Relaxed crystal structures

MgPtSn2 (I4/mmm), relaxed in r2SCAN:
{"group": "I4/mmm", "cell": {"a": 3.757, "c": 13.394}, "sites": [["Mg", "2a", 0, 0, 0], ["Pt", "2b", 0, 0, 0.5], ["Sn", "4e", 0, 0, 0.3067]]}

MgPtSn2 (Cmce), relaxed in r2SCAN:
{"group": "Cmce", "cell": {"a": 17.277, "b": 6.385, "c": 6.411}, "sites": [["Pt", "8d", 0.0848, 0, 0], ["Mg", "8f", 0, 0.2155, 0.2838], ["Sn", "16g", 0.1684, 0.3296, 0.1741]]}

MgPtSn2 (P3m1), relaxed in r2SCAN:
{"group": "P3m1", "cell": {"a": 4.517, "c": 11.026}, "sites": [["Sn", "1a", 0, 0, 0], ["Mg", "1c", "2/3", "1/3", 0.1741], ["Pt", "1a", 0, 0, 0.244], ["Sn", "1b", "1/3", "2/3", 0.3239], ["Mg", "1a", 0, 0, 0.4887], ["Pt", "1b", "1/3", "2/3", 0.5683], ["Sn", "1c", "2/3", "1/3", 0.6301], ["Sn", "1c", "2/3", "1/3", 0.8884]]}

MgPtSn2 (P3m1), relaxed in r2SCAN:
{"group": "P3m1", "cell": {"a": 4.505, "c": 110.478}, "sites": [["Sn", "1a", 0, 0, 0.0002], ["Mg", "1c", "2/3", "1/3", 0.0181], ["Pt", "1a", 0, 0, 0.0245], ["Sn", "1b", "1/3", "2/3", 0.0331], ["Mg", "1a", 0, 0, 0.0492], ["Pt", "1b", "1/3", "2/3", 0.0577], ["Sn", "1c", "2/3", "1/3", 0.0653], ["Mg", "1b", "1/3", "2/3", 0.0822], ["Pt", "1c", "2/3", "1/3", 0.09], ["Sn", "1a", 0, 0, 0.0981], ["Mg", "1c", "2/3", "1/3", 0.1146], ["Pt", "1a", 0, 0, 0.1226], ["Sn", "1b", "1/3", "2/3", 0.1304], ["Mg", "1a", 0, 0, 0.1471], ["Pt", "1b", "1/3", "2/3", 0.1551], ["Sn", "1c", "2/3", "1/3", 0.163], ["Mg", "1b", "1/3", "2/3", 0.1797], ["Pt", "1c", "2/3", "1/3", 0.1876], ["Sn", "1a", 0, 0, 0.1955], ["Mg", "1c", "2/3", "1/3", 0.2122], ["Pt", "1a", 0, 0, 0.2201], ["Sn", "1b", "1/3", "2/3", 0.228], ["Mg", "1a", 0, 0, 0.2447], ["Pt", "1b", "1/3", "2/3", 0.2526], ["Sn", "1c", "2/3", "1/3", 0.2605], ["Mg", "1b", "1/3", "2/3", 0.2772], ["Pt", "1c", "2/3", "1/3", 0.2852], ["Sn", "1a", 0, 0, 0.2931], ["Mg", "1c", "2/3", "1/3", 0.3097], ["Pt", "1a", 0, 0, 0.3177], ["Sn", "1b", "1/3", "2/3", 0.3256], ["Mg", "1a", 0, 0, 0.3422], ["Pt", "1b", "1/3", "2/3", 0.3502], ["Sn", "1c", "2/3", "1/3", 0.3581], ["Mg", "1b", "1/3", "2/3", 0.3748], ["Pt", "1c", "2/3", "1/3", 0.3827], ["Sn", "1a", 0, 0, 0.3906], ["Mg", "1c", "2/3", "1/3", 0.4073], ["Pt", "1a", 0, 0, 0.4152], ["Sn", "1b", "1/3", "2/3", 0.4231], ["Mg", "1a", 0, 0, 0.4398], ["Pt", "1b", "1/3", "2/3", 0.4477], ["Sn", "1c", "2/3", "1/3", 0.4557], ["Mg", "1b", "1/3", "2/3", 0.4723], ["Pt", "1c", "2/3", "1/3", 0.4803], ["Sn", "1a", 0, 0, 0.4881], ["Mg", "1c", "2/3", "1/3", 0.5048], ["Pt", "1a", 0, 0, 0.5128], ["Sn", "1b", "1/3", "2/3", 0.5207], ["Mg", "1a", 0, 0, 0.5373], ["Pt", "1b", "1/3", "2/3", 0.5453], ["Sn", "1c", "2/3", "1/3", 0.5532], ["Mg", "1b", "1/3", "2/3", 0.5699], ["Pt", "1c", "2/3", "1/3", 0.5778], ["Sn", "1a", 0, 0, 0.5857], ["Mg", "1c", "2/3", "1/3", 0.6022], ["Pt", "1a", 0, 0, 0.6104], ["Sn", "1b", "1/3", "2/3", 0.6182], ["Mg", "1a", 0, 0, 0.6349], ["Pt", "1b", "1/3", "2/3", 0.6426], ["Sn", "1c", "2/3", "1/3", 0.6494], ["Sn", "1c", "2/3", "1/3", 0.6751], ["Sn", "1a", 0, 0, 0.6845], ["Sn", "1a", 0, 0, 0.7101], ["Sn", "1b", "1/3", "2/3", 0.7194], ["Sn", "1b", "1/3", "2/3", 0.745], ["Sn", "1c", "2/3", "1/3", 0.7543], ["Sn", "1c", "2/3", "1/3", 0.7799], ["Sn", "1a", 0, 0, 0.7892], ["Sn", "1a", 0, 0, 0.8148], ["Sn", "1b", "1/3", "2/3", 0.824], ["Sn", "1b", "1/3", "2/3", 0.8497], ["Sn", "1c", "2/3", "1/3", 0.8589], ["Sn", "1c", "2/3", "1/3", 0.8845], ["Sn", "1a", 0, 0, 0.8938], ["Sn", "1a", 0, 0, 0.9194], ["Sn", "1b", "1/3", "2/3", 0.9287], ["Sn", "1b", "1/3", "2/3", 0.9543], ["Sn", "1c", "2/3", "1/3", 0.9636], ["Sn", "1c", "2/3", "1/3", 0.9892]]}

MgPtSn2 (Imm2), relaxed in r2SCAN:
{"group": "Imm2", "cell": {"a": 4.557, "b": 4.379, "c": 19.716}, "sites": [["Sn", "2a", 0, 0, 0], ["Mg", "2a", 0.5, 0.5, 0.0031], ["Pt", "2b", 0.5, 0, 0.0784], ["Sn", "2a", 0.5, 0.5, 0.1644], ["Mg", "2a", 0, 0, 0.1532], ["Pt", "2b", 0, 0.5, 0.2344], ["Sn", "2a", 0, 0, 0.3107], ["Sn", "2b", 0.5, 0, 0.4002]]}

MgPtSn2 (P-3m1), relaxed in r2SCAN:
{"group": "P-3m1", "cell": {"a": 4.432, "c": 11.533}, "sites": [["Sn", "2d", "1/3", "2/3", 0.0602], ["Pt", "2d", "1/3", "2/3", 0.2897], ["Sn", "2c", 0, 0, 0.3749], ["Mg", "2d", "1/3", "2/3", 0.7756]]}

MgPtSn2 (C2), relaxed in r2SCAN:
{"group": "C2", "cell": {"a": 6.33, "b": 17.654, "c": 6.341, "beta": 88.76}, "sites": [["Pt", "2a", 0, 0.085, 0], ["Pt", "2a", 0, 0.9158, 0], ["Pt", "2b", 0, 0.5847, 0.5], ["Pt", "2b", 0, 0.4169, 0.5], ["Mg", "4c", 0.196, 0.0007, 0.3031], ["Sn", "4c", 0.3324, 0.0026, 0.8315], ["Sn", "4c", 0.3018, 0.1689, 0.1993], ["Mg", "4c", 0.2078, 0.1691, 0.7072], ["Sn", "4c", 0.315, 0.8313, 0.1875], ["Sn", "4c", 0.1739, 0.8305, 0.6722]]}

MgPtSn2 (R3m), relaxed in r2SCAN:
{"group": "R3m", "cell": {"a": 4.509, "c": 33.132}, "sites": [["Sn", "3a", 0, 0, 0], ["Mg", "3a", 0, 0, 0.3923], ["Pt", "3a", 0, 0, 0.0813], ["Sn", "3a", 0, 0, 0.7753], ["Mg", "3a", 0, 0, 0.1631], ["Pt", "3a", 0, 0, 0.8564], ["Sn", "3a", 0, 0, 0.5444], ["Sn", "3a", 0, 0, 0.6302]]}

MgPtSn2 (R-3m), relaxed in r2SCAN:
{"group": "R-3m", "cell": {"a": 4.544, "c": 30.783}, "sites": [["Mg", "6c", 0, 0, 0.0842], ["Pt", "6c", 0, 0, 0.2754], ["Sn", "6c", 0, 0, 0.1884], ["Sn", "6c", 0, 0, 0.3645]]}

LiPtSn2 (R-3m), no spin, relaxed in r2SCAN:
{"group": "R-3m", "cell": {"a": 4.497, "c": 30.049}, "sites": [["Li", "6c", 0, 0, 0.0885], ["Pt", "6c", 0, 0, 0.2769], ["Sn", "6c", 0, 0, 0.1885], ["Sn", "6c", 0, 0, 0.3673]]}

LiPtSn2 (P-3m1), no spin, relaxed in r2SCAN:
{"group": "P-3m1", "cell": {"a": 4.33, "c": 11.435}, "sites": [["Sn", "2d", "1/3", "2/3", 0.0611], ["Pt", "2d", "1/3", "2/3", 0.2906], ["Sn", "2c", 0, 0, 0.3712], ["Li", "2d", "1/3", "2/3", 0.791]]}
